Relaxed surfaces of Fe2B7 (Pbam)

Miller indices refer to the conventional cell with roughly a = 10.6 Å, b = 16.9 Å, c = 2.9 Å. A slab's termination, or an adsorbate's site, needn't be the most stable one. Unless it was free, the lattice is the bulk crystal's, which may come from another functional.

A (130) slab with B beyond the crystal's formula (B162Fe46, net moment 4 μB), relaxed in r2SCAN:
208
Lattice="2.8667 0 0 0 35.9947 0 0 0 28.6651" pbc="T T F"
B 1.433 35.91 7.318
B 0 3.538 7.631
B 0 11.944 7.636
Fe 0 15.734 7.617
B 0 30.719 7.648
B 0 6.675 7.736
B 0 0.568 7.822
Fe 1.433 2.014 7.816
B 1.433 10.946 7.784
Fe 0 34.535 7.849
B 1.433 7.611 7.858
B 0 13.584 7.854
B 0 32.316 7.898
B 0 22.716 7.957
B 1.433 29.689 7.971
B 0 5.082 8.17
B 0 24.319 8.21
Fe 0 26.522 8.219
B 1.433 14.48 8.337
B 1.433 21.712 8.293
B 1.433 9.316 8.381
B 1.433 4.063 8.51
B 1.433 33.143 8.551
B 1.433 28.067 8.695
B 1.433 25.152 8.838
B 1.433 16.061 9.006
B 1.433 20.014 9.019
B 0 18.972 9.082
Fe 0 8.072 9.273
Fe 0 10.59 9.327
Fe 1.433 12.688 9.294
B 0 17.127 9.257
Fe 1.433 31.286 9.265
B 0 1.509 9.422
B 1.433 34.578 9.383
Fe 1.433 23.288 9.637
B 1.433 2.611 9.666
Fe 1.433 5.934 9.737
B 0 35.646 9.748
B 1.433 26.581 9.769
B 1.433 29.392 9.756
B 1.433 21.387 10.01
B 1.433 9.321 10.215
B 1.433 14.598 10.255
B 1.433 4.083 10.37
Fe 0 28.036 10.362
B 0 30.165 10.482
B 1.433 33.04 10.459
B 0 13.543 10.623
B 0 18.118 10.625
B 1.433 10.899 10.826
Fe 0 20.102 10.832
B 1.433 25.024 10.781
B 0 31.874 10.772
Fe 1.433 16.616 10.943
B 0 22.209 10.858
B 0 23.923 10.991
B 0 4.968 11.068
B 0 6.755 11.073
B 1.433 7.813 11.052
B 0 11.892 11.086
B 0 0.67 11.154
Fe 0 2.734 11.203
Fe 1.433 35.061 11.275
B 0 15.013 11.354
B 1.433 26.733 11.507
B 0 33.373 11.535
B 1.433 18.619 11.612
B 1.433 1.191 12.08
B 1.433 9.372 12.052
B 0 30.594 12.18
B 0 13.009 12.418
B 0 27.297 12.423
Fe 1.433 28.866 12.387
Fe 0 25.243 12.481
B 0 16.145 12.604
B 1.433 20.19 12.587
B 0 21.238 12.567
B 0 23.016 12.605
B 0 4.05 12.684
B 0 5.747 12.816
Fe 0 7.862 12.815
Fe 1.433 11.337 12.779
B 1.433 17.134 12.842
B 1.433 2.939 12.853
B 0 32.084 12.924
B 0 9.84 13.071
B 0 14.49 13.192
B 1.433 30.932 13.231
B 0 33.776 13.24
B 1.433 23.89 13.317
Fe 0 35.889 13.29
B 1.433 18.684 13.432
B 1.433 13.417 13.493
B 1.433 6.531 13.602
B 1.433 1.386 13.793
Fe 1.433 22.052 13.91
B 0 28.291 13.926
B 1.433 34.543 13.936
B 1.433 25.345 14.025
Fe 1.433 4.643 14.108
B 0 26.421 14.248
Fe 0 17.367 14.303
B 1.433 29.372 14.252
B 1.433 7.935 14.414
B 0 10.886 14.417
Fe 0 19.94 14.362
B 1.433 11.962 14.64
Fe 1.433 32.664 14.557
B 1.433 2.765 14.729
B 0 9.016 14.739
Fe 1.433 15.255 14.755
B 1.433 35.921 14.872
B 1.433 30.776 15.063
B 1.433 18.623 15.233
B 1.433 23.89 15.172
B 1.433 13.417 15.348
Fe 0 1.418 15.375
B 0 3.531 15.425
B 1.433 6.375 15.434
B 0 22.817 15.473
B 0 27.467 15.594
B 0 5.223 15.741
B 1.433 20.173 15.823
B 0 31.56 15.849
B 1.433 34.368 15.812
Fe 1.433 25.97 15.886
Fe 0 29.445 15.85
B 0 33.258 15.981
B 0 14.291 16.06
B 0 16.069 16.098
B 1.433 17.117 16.078
B 0 21.162 16.061
B 0 10.01 16.242
Fe 0 12.064 16.184
B 0 24.298 16.247
Fe 1.433 8.441 16.278
B 0 6.713 16.485
B 1.433 0.121 16.585
B 1.433 27.936 16.613
B 0 3.934 17.13
B 1.433 18.689 17.054
B 1.433 10.574 17.158
B 0 22.294 17.312
Fe 1.433 2.246 17.39
B 0 0.642 17.511
Fe 0 34.573 17.462
B 0 25.415 17.58
B 1.433 29.494 17.613
B 0 30.552 17.592
B 0 32.34 17.597
B 0 13.384 17.674
Fe 1.433 20.691 17.722
B 0 15.098 17.807
Fe 0 17.205 17.833
B 1.433 26.408 17.839
B 0 5.434 17.893
B 1.433 12.284 17.884
B 0 19.19 18.04
B 0 23.764 18.042
B 1.433 4.268 18.207
B 0 7.143 18.183
Fe 0 9.271 18.303
B 1.433 33.224 18.295
B 1.433 22.709 18.41
B 1.433 27.986 18.45
B 1.433 15.921 18.656
B 0 1.661 18.917
B 1.433 7.915 18.909
B 1.433 10.726 18.896
Fe 1.433 31.374 18.928
Fe 1.433 14.019 19.028
B 1.433 34.697 18.999
B 0 35.798 19.243
B 1.433 2.729 19.282
Fe 0 26.717 19.338
Fe 1.433 6.021 19.4
B 0 20.181 19.408
Fe 1.433 24.62 19.371
Fe 0 29.235 19.392
B 1.433 17.294 19.646
B 0 18.335 19.583
B 1.433 21.246 19.659
B 1.433 12.156 19.827
B 1.433 9.24 19.971
B 1.433 4.164 20.114
B 1.433 33.245 20.155
B 1.433 22.827 20.329
B 1.433 27.991 20.284
Fe 0 10.785 20.446
B 1.433 15.595 20.372
B 0 12.988 20.456
B 0 32.225 20.495
B 1.433 7.618 20.694
B 0 14.591 20.708
B 0 0.744 20.843
Fe 0 2.772 20.816
B 0 4.991 20.767
B 0 23.724 20.811
B 1.433 29.696 20.807
Fe 1.433 35.293 20.849
B 1.433 26.362 20.881
B 0 30.632 20.929
B 0 6.588 21.017
Fe 0 21.573 21.048
B 0 25.363 21.029
B 0 33.769 21.034
B 1.433 1.397 21.347

A (130) slab with B5Fe2 beyond the crystal's formula (B166Fe48, net moment 4.2 μB), relaxed in r2SCAN:
214
Lattice="2.8667 0 0 0 35.9947 0 0 0 28.6651" pbc="T T F"
B 0 21.103 7.334
B 1.433 35.911 7.318
Fe 1.433 19.541 7.464
B 0 3.54 7.631
B 0 11.938 7.602
Fe 0 15.913 7.57
B 0 17.925 7.635
B 0 30.72 7.645
B 0 6.677 7.731
B 0 0.569 7.822
Fe 1.433 2.016 7.816
B 1.433 7.615 7.849
B 1.433 10.941 7.759
B 0 13.59 7.825
Fe 0 34.536 7.849
B 0 32.316 7.897
B 0 22.644 7.982
B 1.433 29.689 7.965
B 0 5.085 8.17
B 1.433 14.51 8.237
B 0 24.274 8.24
Fe 0 26.524 8.197
B 1.433 21.56 8.276
B 1.433 9.317 8.373
B 1.433 4.065 8.511
B 1.433 33.143 8.55
B 1.433 28.066 8.687
B 1.433 25.15 8.784
B 1.433 15.998 9.009
B 0 18.969 9.001
Fe 1.433 12.705 9.25
Fe 0 8.075 9.267
Fe 0 10.601 9.312
B 0 17.103 9.286
B 1.433 20.039 9.318
Fe 1.433 31.285 9.262
B 0 1.51 9.422
B 1.433 34.578 9.383
Fe 1.433 23.298 9.601
B 1.433 2.612 9.666
Fe 1.433 5.934 9.736
B 1.433 26.573 9.748
B 0 35.647 9.748
B 1.433 29.39 9.751
B 1.433 21.433 10.132
B 1.433 9.325 10.206
B 1.433 14.592 10.231
B 1.433 4.085 10.371
Fe 0 28.032 10.351
B 0 30.162 10.479
B 1.433 33.038 10.458
B 0 13.548 10.598
B 0 18.133 10.649
B 1.433 10.901 10.815
B 1.433 25.03 10.766
B 0 31.872 10.77
Fe 1.433 16.619 10.905
Fe 0 20.103 10.906
B 0 22.236 10.892
B 1.433 7.817 11.045
B 0 23.944 10.973
B 0 4.97 11.068
B 0 6.758 11.07
B 0 11.893 11.071
B 0 0.67 11.154
Fe 0 2.735 11.204
B 0 15.011 11.343
Fe 1.433 35.062 11.275
B 1.433 26.737 11.495
B 0 33.371 11.533
B 1.433 18.606 11.635
B 1.433 9.374 12.046
B 1.433 1.192 12.08
B 0 30.593 12.178
B 0 13.008 12.401
B 0 27.3 12.413
Fe 1.433 28.866 12.382
Fe 0 25.251 12.476
B 0 16.146 12.594
B 1.433 20.211 12.646
B 0 21.256 12.607
B 0 23.038 12.606
B 0 4.052 12.684
B 0 5.749 12.816
Fe 0 7.864 12.814
Fe 1.433 11.34 12.769
B 1.433 17.145 12.819
B 1.433 2.94 12.854
B 0 32.082 12.923
B 0 9.842 13.065
B 0 14.487 13.177
B 1.433 30.93 13.23
B 0 33.775 13.238
B 1.433 23.902 13.317
Fe 0 35.889 13.291
B 1.433 18.686 13.438
B 1.433 13.411 13.484
B 1.433 6.534 13.602
B 1.433 1.387 13.793
Fe 1.433 22.068 13.929
B 0 28.288 13.925
B 1.433 34.542 13.936
B 1.433 25.354 14.029
Fe 1.433 4.645 14.109
Fe 0 17.363 14.284
B 0 26.424 14.252
B 1.433 29.37 14.25
B 1.433 7.938 14.415
B 0 10.884 14.413
Fe 0 19.944 14.381
B 1.433 11.953 14.636
Fe 1.433 32.662 14.556
B 1.433 2.766 14.73
B 0 9.019 14.74
Fe 1.433 15.239 14.736
B 1.433 35.92 14.872
B 1.433 30.773 15.063
B 1.433 18.621 15.227
B 1.433 23.897 15.181
B 1.433 13.406 15.348
Fe 0 1.418 15.375
B 0 3.532 15.427
B 1.433 6.377 15.435
B 0 22.82 15.488
B 0 27.465 15.6
B 0 5.225 15.742
B 1.433 20.162 15.846
B 0 31.558 15.85
B 1.433 34.367 15.812
Fe 1.433 25.967 15.896
Fe 0 29.443 15.851
B 1.433 17.096 16.019
B 0 33.255 15.981
B 0 14.269 16.059
B 0 16.051 16.059
B 0 21.161 16.071
Fe 0 12.057 16.189
Fe 1.433 8.441 16.283
B 0 10.007 16.253
B 0 24.3 16.264
B 0 6.714 16.487
B 1.433 0.121 16.585
B 1.433 27.933 16.619
B 1.433 18.701 17.03
B 0 3.936 17.132
B 1.433 10.57 17.17
B 0 22.296 17.322
Fe 1.433 2.246 17.39
B 0 0.642 17.511
Fe 0 34.572 17.461
B 0 25.414 17.594
B 1.433 29.491 17.62
B 0 30.549 17.595
B 0 32.337 17.597
B 0 13.363 17.692
B 0 15.071 17.773
Fe 0 17.204 17.759
Fe 1.433 20.689 17.76
B 1.433 26.406 17.85
B 0 5.435 17.895
B 1.433 12.278 17.899
B 0 19.174 18.016
B 0 23.759 18.067
B 1.433 4.269 18.208
B 0 7.145 18.186
Fe 0 9.276 18.314
B 1.433 33.223 18.294
B 1.433 22.716 18.434
B 1.433 15.875 18.533
B 1.433 27.983 18.459
B 0 1.661 18.917
B 1.433 7.917 18.914
B 1.433 10.734 18.917
Fe 1.433 31.374 18.929
B 1.433 34.696 18.999
Fe 1.433 14.009 19.064
B 0 35.797 19.243
B 1.433 2.729 19.283
B 1.433 17.268 19.347
Fe 1.433 6.022 19.403
B 0 20.205 19.379
Fe 1.433 24.602 19.415
Fe 0 26.706 19.353
Fe 0 29.233 19.398
B 0 18.338 19.664
B 1.433 21.309 19.656
B 1.433 12.157 19.882
B 1.433 9.242 19.978
B 1.433 4.164 20.115
B 1.433 33.242 20.154
B 1.433 27.991 20.292
B 0 13.033 20.426
B 1.433 15.747 20.389
B 1.433 22.797 20.428
Fe 0 10.783 20.468
B 0 32.223 20.495
B 1.433 7.618 20.7
B 0 14.663 20.684
B 0 0.743 20.843
Fe 0 2.771 20.817
B 0 4.991 20.768
B 0 23.717 20.84
B 1.433 29.692 20.816
Fe 1.433 35.292 20.849
B 1.433 26.366 20.906
B 0 30.63 20.934
B 0 6.588 21.02
B 0 19.382 21.03
B 0 33.767 21.034
Fe 0 21.394 21.096
B 0 25.37 21.063
Fe 1.433 17.766 21.201
B 1.433 1.396 21.347
B 0 16.205 21.331

A (130) slab with B4 beyond the crystal's formula (B116Fe32, net moment 1.8 μB), relaxed in r2SCAN:
148
Lattice="2.8667 0 0 0 35.9947 0 0 0 26.0787" pbc="T T F"
B 1.433 1.278 7.138
B 0 2.311 7.441
B 1.433 0.011 8.204
B 1.433 17.406 8.225
B 0 3.532 8.568
B 0 18.075 8.648
B 0 21.101 8.646
B 0 12.009 8.728
B 0 6.659 8.829
Fe 0 16.012 8.775
Fe 1.433 19.535 8.775
B 1.433 7.6 8.946
B 1.433 10.999 8.861
B 0 30.704 8.853
Fe 1.433 1.951 9.04
B 0 13.662 9.01
Fe 0 34.505 9.047
B 0 32.305 9.091
B 0 5.053 9.196
B 1.433 29.67 9.174
B 0 0.453 9.291
B 0 22.625 9.276
B 1.433 9.346 9.441
Fe 0 26.498 9.442
B 1.433 14.566 9.472
B 0 24.251 9.525
B 1.433 4.01 9.628
B 1.433 21.535 9.583
B 1.433 33.142 9.749
B 1.433 28.044 9.899
B 1.433 25.123 10.051
Fe 0 8.094 10.346
B 1.433 16.034 10.29
B 0 18.964 10.316
Fe 0 10.624 10.396
Fe 1.433 12.742 10.379
Fe 1.433 31.269 10.458
B 0 17.09 10.622
B 1.433 34.563 10.605
B 0 1.502 10.662
B 1.433 20.013 10.654
B 1.433 2.61 10.848
Fe 1.433 5.937 10.812
Fe 1.433 23.277 10.885
B 1.433 26.56 10.985
B 1.433 29.375 10.962
B 0 35.645 10.966
B 1.433 9.344 11.282
B 1.433 14.622 11.448
B 1.433 21.415 11.447
B 1.433 4.1 11.483
Fe 0 28.015 11.571
B 1.433 33.027 11.645
B 0 30.154 11.688
B 0 13.569 11.759
B 1.433 10.914 11.912
B 0 18.132 11.935
B 1.433 25.014 12.026
B 0 31.872 11.964
B 0 6.754 12.128
B 1.433 7.827 12.116
B 0 4.97 12.166
B 0 11.902 12.168
Fe 1.433 16.634 12.201
Fe 0 20.093 12.243
B 0 22.209 12.198
B 0 23.911 12.252
B 0 0.671 12.42
Fe 0 2.737 12.389
B 0 15.018 12.548
Fe 1.433 35.059 12.506
B 1.433 26.737 12.73
B 0 33.376 12.705
B 1.433 18.59 12.961
B 1.433 9.39 13.118
B 1.433 1.243 13.349
B 0 30.599 13.374
B 0 12.963 13.53
Fe 1.433 28.916 13.573
Fe 0 25.244 13.69
B 0 27.309 13.659
B 0 4.069 13.827
Fe 0 7.887 13.836
B 0 5.771 13.881
Fe 1.433 11.347 13.878
B 0 16.078 13.911
B 0 23.011 13.913
B 1.433 20.154 13.963
B 0 21.227 13.95
B 1.433 2.967 14.053
B 0 9.849 14.144
B 0 32.103 14.114
B 1.433 17.066 14.167
B 0 14.412 14.32
B 1.433 30.948 14.434
B 0 33.822 14.39
Fe 0 35.96 14.508
B 1.433 6.566 14.632
B 1.433 13.359 14.63
B 1.433 23.881 14.596
B 1.433 18.636 14.797
B 1.433 1.421 15.094
B 0 28.33 15.112
B 1.433 34.6 15.117
Fe 1.433 4.703 15.194
B 1.433 25.37 15.231
Fe 1.433 22.043 15.267
B 1.433 7.967 15.424
B 0 26.478 15.416
B 0 10.89 15.457
B 1.433 29.412 15.474
Fe 1.433 32.706 15.621
Fe 1.433 15.239 15.7
Fe 0 17.357 15.683
Fe 0 19.887 15.733
B 0 9.016 15.763
B 1.433 11.946 15.788
B 1.433 2.857 16.027
B 1.433 35.931 16.18
B 1.433 30.833 16.33
B 1.433 6.446 16.496
B 1.433 23.971 16.45
Fe 0 1.482 16.637
B 0 3.73 16.553
B 1.433 13.414 16.607
B 1.433 18.634 16.637
B 0 5.355 16.803
B 0 27.528 16.787
B 0 22.927 16.883
B 1.433 34.306 16.904
Fe 1.433 26.029 17.038
Fe 0 29.47 17.032
B 0 31.67 16.987
B 0 14.318 17.069
B 1.433 20.38 17.133
B 1.433 16.981 17.218
B 0 21.321 17.25
B 0 33.272 17.226
Fe 1.433 8.446 17.304
Fe 0 11.969 17.304
B 0 6.88 17.433
B 0 9.906 17.431
B 0 15.971 17.351
B 0 24.448 17.51
B 1.433 10.574 17.854
B 1.433 27.969 17.875
B 0 25.669 18.637
B 1.433 26.702 18.941

A (130) slab with Fe4 beyond the crystal's formula (B112Fe36, net moment 19 μB), relaxed in r2SCAN:
148
Lattice="2.8667 0 0 0 35.9947 0 0 0 25.4502" pbc="T T F"
B 0 35.96 6.919
B 1.433 0.594 7.112
Fe 1.433 34.494 7.499
Fe 0 2.024 7.737
B 1.433 26.66 7.88
B 0 30.398 8.194
B 1.433 9.35 8.267
B 0 27.347 8.273
Fe 1.433 28.807 8.372
B 0 4.118 8.516
B 0 21.298 8.452
Fe 0 25.275 8.456
B 0 13.039 8.598
B 1.433 20.334 8.594
B 0 10.015 8.733
B 0 22.941 8.741
B 1.433 3.11 8.806
B 0 5.72 8.813
Fe 0 7.971 8.785
Fe 1.433 11.465 8.767
B 0 31.921 8.812
B 0 33.621 9.002
Fe 0 35.907 9.048
B 1.433 30.831 9.145
B 1.433 18.67 9.182
B 1.433 23.847 9.196
B 0 14.529 9.354
B 1.433 1.46 9.526
B 1.433 6.549 9.455
B 1.433 13.489 9.498
B 1.433 34.47 9.712
Fe 0 17.314 9.891
B 0 28.258 9.94
B 1.433 25.337 9.969
Fe 1.433 4.668 10.133
Fe 0 19.876 10.092
Fe 1.433 22.027 10.1
B 1.433 29.311 10.242
B 1.433 7.977 10.317
B 0 26.391 10.281
B 0 10.886 10.387
Fe 1.433 32.603 10.417
B 1.433 2.766 10.621
B 1.433 11.961 10.643
B 1.433 35.914 10.623
B 0 9.031 10.709
Fe 1.433 15.275 10.7
B 1.433 18.609 10.993
B 1.433 30.733 11.005
B 1.433 23.933 11.135
Fe 0 1.367 11.193
B 0 3.508 11.347
B 1.433 6.416 11.342
B 1.433 13.425 11.352
B 0 22.876 11.453
B 1.433 20.21 11.613
B 0 27.451 11.575
B 1.433 34.339 11.6
B 0 5.231 11.657
B 0 31.533 11.726
Fe 0 29.406 11.833
B 0 33.238 11.79
B 1.433 17.112 11.894
B 0 21.214 11.867
Fe 1.433 25.963 11.874
B 0 14.298 12.03
B 0 16.052 11.994
B 0 10.028 12.13
Fe 1.433 8.415 12.236
Fe 0 12.087 12.186
B 0 24.341 12.226
B 1.433 0.084 12.364
B 0 6.728 12.41
B 1.433 27.941 12.617
B 1.433 18.693 12.834
B 0 3.911 13.04
B 1.433 10.555 13.086
Fe 1.433 2.224 13.214
B 0 22.293 13.224
B 0 0.611 13.32
Fe 0 34.547 13.264
B 0 32.336 13.42
B 0 30.582 13.456
Fe 0 17.228 13.617
Fe 1.433 20.671 13.576
B 0 25.42 13.583
B 1.433 29.522 13.556
B 0 13.396 13.66
B 0 15.101 13.724
B 0 5.409 13.793
B 1.433 26.424 13.838
B 1.433 12.295 13.85
B 0 19.183 13.875
B 0 23.758 13.997
B 1.433 4.223 14.108
B 0 7.132 14.104
B 1.433 33.209 14.098
Fe 0 9.272 14.257
B 1.433 22.701 14.315
B 1.433 15.901 14.446
B 1.433 28.025 14.457
B 0 1.608 14.741
Fe 1.433 31.359 14.75
B 1.433 7.873 14.829
B 1.433 10.72 14.827
B 1.433 34.673 14.807
Fe 1.433 14.031 15.033
B 1.433 2.662 15.134
B 0 35.748 15.064
B 1.433 17.323 15.208
B 0 20.243 15.169
Fe 1.433 5.971 15.318
Fe 1.433 24.607 15.35
Fe 0 26.758 15.358
B 0 18.376 15.51
B 1.433 21.297 15.481
Fe 0 29.32 15.559
B 1.433 12.164 15.738
B 1.433 9.179 15.925
B 1.433 4.09 15.996
B 1.433 33.145 15.952
B 0 32.105 16.096
B 1.433 15.803 16.305
B 1.433 22.787 16.254
B 1.433 27.964 16.268
Fe 0 10.727 16.402
B 0 13.013 16.448
B 0 4.919 16.638
B 1.433 7.529 16.644
B 0 14.713 16.638
B 0 0.625 16.717
Fe 0 2.668 16.665
B 0 23.693 16.709
Fe 1.433 35.169 16.684
B 0 6.521 16.934
B 1.433 26.3 16.857
B 0 33.595 16.852
Fe 0 21.359 16.995
B 0 25.336 16.998
Fe 1.433 17.827 17.079
B 1.433 1.289 17.183
B 0 19.287 17.177
B 0 16.236 17.256
B 1.433 19.974 17.57
Fe 0 8.615 17.713
Fe 1.433 12.14 17.951
B 1.433 10.045 18.339
B 0 10.674 18.532

A (130) slab with B10 beyond the crystal's formula (B164Fe44, net moment 9.4 μB), relaxed in r2SCAN:
208
Lattice="2.8667 0 0 0 35.9947 0 0 0 28.6651" pbc="T T F"
B 1.433 35.878 7.326
B 0 3.513 7.619
B 0 11.932 7.596
B 0 6.658 7.711
B 1.433 10.932 7.724
B 0 30.68 7.672
B 0 0.539 7.83
Fe 1.433 1.988 7.813
B 1.433 7.603 7.819
B 0 13.582 7.839
B 0 32.278 7.92
Fe 0 34.503 7.86
B 1.433 29.65 7.996
B 0 5.064 8.149
B 0 22.532 8.057
B 1.433 9.304 8.338
B 1.433 14.546 8.255
B 0 20.699 8.271
B 0 24.182 8.304
Fe 0 26.471 8.252
B 1.433 21.652 8.395
B 1.433 4.044 8.494
B 1.433 33.109 8.569
B 1.433 28.022 8.714
B 1.433 25.073 8.825
B 1.433 16.117 8.892
B 0 19.06 8.998
B 1.433 20.001 9.056
Fe 0 8.068 9.242
B 0 17.185 9.21
Fe 0 10.597 9.267
Fe 1.433 12.722 9.252
Fe 1.433 31.251 9.29
B 0 1.491 9.42
B 1.433 34.55 9.394
B 1.433 2.596 9.659
Fe 1.433 5.922 9.712
Fe 1.433 23.265 9.741
B 1.433 26.526 9.785
B 1.433 29.355 9.782
B 0 35.623 9.754
B 1.433 14.673 10.139
B 1.433 9.329 10.173
B 1.433 21.404 10.238
B 1.433 4.074 10.356
Fe 0 27.989 10.385
B 0 13.581 10.545
B 0 30.133 10.51
B 1.433 33.014 10.474
B 0 18.179 10.589
B 1.433 10.924 10.759
B 1.433 25.011 10.84
B 0 31.848 10.791
Fe 1.433 16.669 10.851
B 0 6.756 11.043
B 1.433 7.821 11.018
B 0 11.916 11.011
Fe 0 20.149 10.95
B 0 22.224 10.988
B 0 4.964 11.051
B 0 23.924 11.061
B 0 0.656 11.155
Fe 0 2.724 11.195
B 0 15.083 11.251
Fe 1.433 35.045 11.283
B 1.433 26.709 11.539
B 0 33.353 11.546
B 1.433 18.62 11.615
B 1.433 9.372 12.009
B 1.433 1.183 12.078
B 0 30.577 12.205
B 0 13 12.352
Fe 1.433 28.85 12.414
B 0 16.164 12.548
Fe 0 25.238 12.543
B 0 27.286 12.456
B 0 4.049 12.669
Fe 1.433 11.334 12.722
B 1.433 20.203 12.651
B 0 21.257 12.678
B 0 23.031 12.695
B 1.433 2.937 12.844
B 0 5.747 12.793
Fe 0 7.863 12.786
B 1.433 17.154 12.785
B 0 32.072 12.942
B 0 9.842 13.02
B 0 14.495 13.086
B 0 33.768 13.248
B 1.433 30.92 13.255
Fe 0 35.885 13.294
B 1.433 13.418 13.408
B 1.433 18.685 13.433
B 1.433 23.888 13.396
B 1.433 6.534 13.577
B 1.433 1.386 13.791
B 1.433 34.538 13.943
Fe 1.433 22.053 14.011
B 0 28.282 13.961
Fe 1.433 4.647 14.093
B 1.433 25.347 14.089
Fe 0 17.375 14.261
B 0 26.419 14.306
B 1.433 29.365 14.281
B 1.433 7.942 14.385
B 0 10.888 14.359
Fe 0 19.932 14.404
B 1.433 11.96 14.576
Fe 1.433 32.66 14.572
B 1.433 2.769 14.722
B 0 9.025 14.704
Fe 1.433 15.254 14.654
B 1.433 35.921 14.874
B 1.433 30.773 15.088
B 1.433 18.623 15.232
B 1.433 13.419 15.269
B 1.433 23.889 15.257
Fe 0 1.422 15.372
B 0 3.539 15.417
B 1.433 6.387 15.41
B 0 22.812 15.579
B 0 27.466 15.646
B 0 5.236 15.723
B 1.433 34.371 15.821
B 1.433 20.153 15.88
Fe 1.433 25.973 15.944
Fe 0 29.445 15.88
B 0 31.56 15.872
B 0 14.277 15.97
B 0 16.05 15.987
B 1.433 17.104 16.014
B 0 33.258 15.996
Fe 0 12.069 16.122
B 0 21.143 16.117
B 0 10.022 16.209
Fe 1.433 8.457 16.251
B 0 24.307 16.313
B 0 6.73 16.46
B 1.433 0.129 16.587
B 1.433 27.935 16.656
B 1.433 18.687 17.05
B 0 3.955 17.119
B 1.433 10.598 17.126
Fe 1.433 2.262 17.382
B 0 22.224 17.414
B 0 0.656 17.51
Fe 0 34.584 17.47
B 0 13.383 17.604
B 1.433 29.486 17.647
B 0 30.552 17.622
B 0 32.343 17.614
B 0 15.083 17.677
Fe 0 17.158 17.715
B 0 25.391 17.654
B 1.433 12.297 17.825
Fe 1.433 20.638 17.814
B 0 5.46 17.874
B 1.433 26.384 17.906
B 0 19.128 18.076
B 0 23.726 18.121
B 1.433 4.293 18.192
B 0 7.174 18.155
Fe 0 9.318 18.28
B 1.433 33.233 18.309
B 1.433 15.903 18.427
B 1.433 22.635 18.526
B 1.433 27.979 18.492
B 0 1.684 18.911
B 1.433 7.952 18.883
B 1.433 10.781 18.88
Fe 1.433 14.042 18.924
Fe 1.433 31.386 18.953
B 1.433 34.711 19.006
B 0 35.817 19.245
B 1.433 2.757 19.272
Fe 1.433 6.057 19.375
Fe 1.433 24.585 19.413
Fe 0 26.71 19.399
Fe 0 29.239 19.423
B 0 20.122 19.455
B 1.433 17.306 19.609
B 0 18.248 19.667
B 1.433 12.234 19.841
B 1.433 21.191 19.774
B 1.433 9.285 19.951
B 1.433 4.198 20.096
B 1.433 33.263 20.171
B 1.433 15.655 20.27
B 1.433 28.003 20.327
Fe 0 10.837 20.413
B 0 13.125 20.361
B 0 16.609 20.395
B 1.433 22.761 20.411
B 0 32.244 20.516
B 0 14.775 20.608
B 0 5.03 20.746
B 1.433 7.657 20.669
B 0 0.774 20.835
Fe 0 2.804 20.805
B 0 23.725 20.826
B 1.433 29.704 20.847
B 1.433 26.375 20.941
Fe 1.433 35.319 20.853
B 0 6.627 20.993
B 0 30.649 20.954
B 0 33.794 21.046
B 0 25.375 21.069
B 1.433 1.43 21.339
